Relaxed crystal structures

Mg16Sn16(CN2)N30 (P1), no spin, relaxed in r2SCAN:
{"group": "P1", "cell": {"a": 10.67, "b": 10.648, "c": 10.682, "alpha": 111.99, "beta": 98.62, "gamma": 117.89}, "sites": [["C", "1a", 0.6393, 0.4686, 0.2511], ["Mg", "1a", 0.553, 0.553, 0.0929], ["Mg", "1a", 0.5665, 0.0427, 0.6048], ["Mg", "1a", 0.0651, 0.5374, 0.6126], ["Mg", "1a", 0.0598, 0.0453, 0.1121], ["Mg", "1a", 0.6901, 0.7101, 0.8965], ["Mg", "1a", 0.6866, 0.2048, 0.3934], ["Mg", "1a", 0.2028, 0.7108, 0.3936], ["Mg", "1a", 0.1885, 0.2115, 0.8998], ["Mg", "1a", 0.1903, 0.2949, 0.482], ["Mg", "1a", 0.1818, 0.7805, 0.9743], ["Mg", "1a", 0.6875, 0.2834, 0.969], ["Mg", "1a", 0.684, 0.7896, 0.4749], ["Mg", "1a", 0.554, 0.4462, 0.514], ["Mg", "1a", 0.5658, 0.9575, 0.0195], ["Mg", "1a", 0.0597, 0.4552, 0.0203], ["Mg", "1a", 0.0706, 0.9697, 0.53], ["Sn", "1a", 0.9205, 0.6176, 0.4494], ["Sn", "1a", 0.8155, 0.041, 0.8563], ["Sn", "1a", 0.3123, 0.5421, 0.8529], ["Sn", "1a", 0.3082, 0.0341, 0.3599], ["Sn", "1a", 0.3937, 0.1613, 0.1362], ["Sn", "1a", 0.4415, 0.7115, 0.6474], ["Sn", "1a", 0.9371, 0.2067, 0.6465], ["Sn", "1a", 0.9424, 0.7113, 0.1433], ["Sn", "1a", 0.4401, 0.2926, 0.7306], ["Sn", "1a", 0.4378, 0.7943, 0.2243], ["Sn", "1a", 0.9376, 0.2884, 0.2267], ["Sn", "1a", 0.9251, 0.7957, 0.7305], ["Sn", "1a", 0.3156, 0.4618, 0.2729], ["Sn", "1a", 0.3094, 0.9559, 0.7679], ["Sn", "1a", 0.8154, 0.4609, 0.7708], ["Sn", "1a", 0.8168, 0.9602, 0.2738], ["N", "1a", 0.0283, 0.7505, 0.3492], ["N", "1a", 0.0007, 0.2296, 0.8504], ["N", "1a", 0.5014, 0.7281, 0.8493], ["N", "1a", 0.4935, 0.2177, 0.3463], ["N", "1a", 0.5964, 0.3738, 0.1196], ["N", "1a", 0.6332, 0.9018, 0.651], ["N", "1a", 0.1307, 0.3977, 0.6518], ["N", "1a", 0.1399, 0.9094, 0.1503], ["N", "1a", 0.6292, 0.4783, 0.7256], ["N", "1a", 0.6318, 0.9781, 0.2255], ["N", "1a", 0.1299, 0.4772, 0.227], ["N", "1a", 0.1377, 0.9919, 0.741], ["N", "1a", 0.4978, 0.6528, 0.2673], ["N", "1a", 0.5006, 0.1473, 0.7689], ["N", "1a", 0.0023, 0.6542, 0.7774], ["N", "1a", 0.0052, 0.154, 0.2795], ["N", "1a", 0.2525, 0.2358, 0.1093], ["N", "1a", 0.2561, 0.732, 0.6048], ["N", "1a", 0.7582, 0.236, 0.6069], ["N", "1a", 0.7588, 0.7351, 0.1086], ["N", "1a", 0.8802, 0.3879, 0.3917], ["N", "1a", 0.8831, 0.9135, 0.916], ["N", "1a", 0.3771, 0.4003, 0.8911], ["N", "1a", 0.3879, 0.9023, 0.3956], ["N", "1a", 0.3824, 0.4883, 0.4795], ["N", "1a", 0.375, 0.9714, 0.9713], ["N", "1a", 0.876, 0.4838, 0.9781], ["N", "1a", 0.8781, 0.9819, 0.4797], ["N", "1a", 0.6745, 0.5582, 0.3803], ["N", "1a", 0.7569, 0.1513, 0.0213], ["N", "1a", 0.2544, 0.646, 0.0206], ["N", "1a", 0.2612, 0.1563, 0.5261]]}
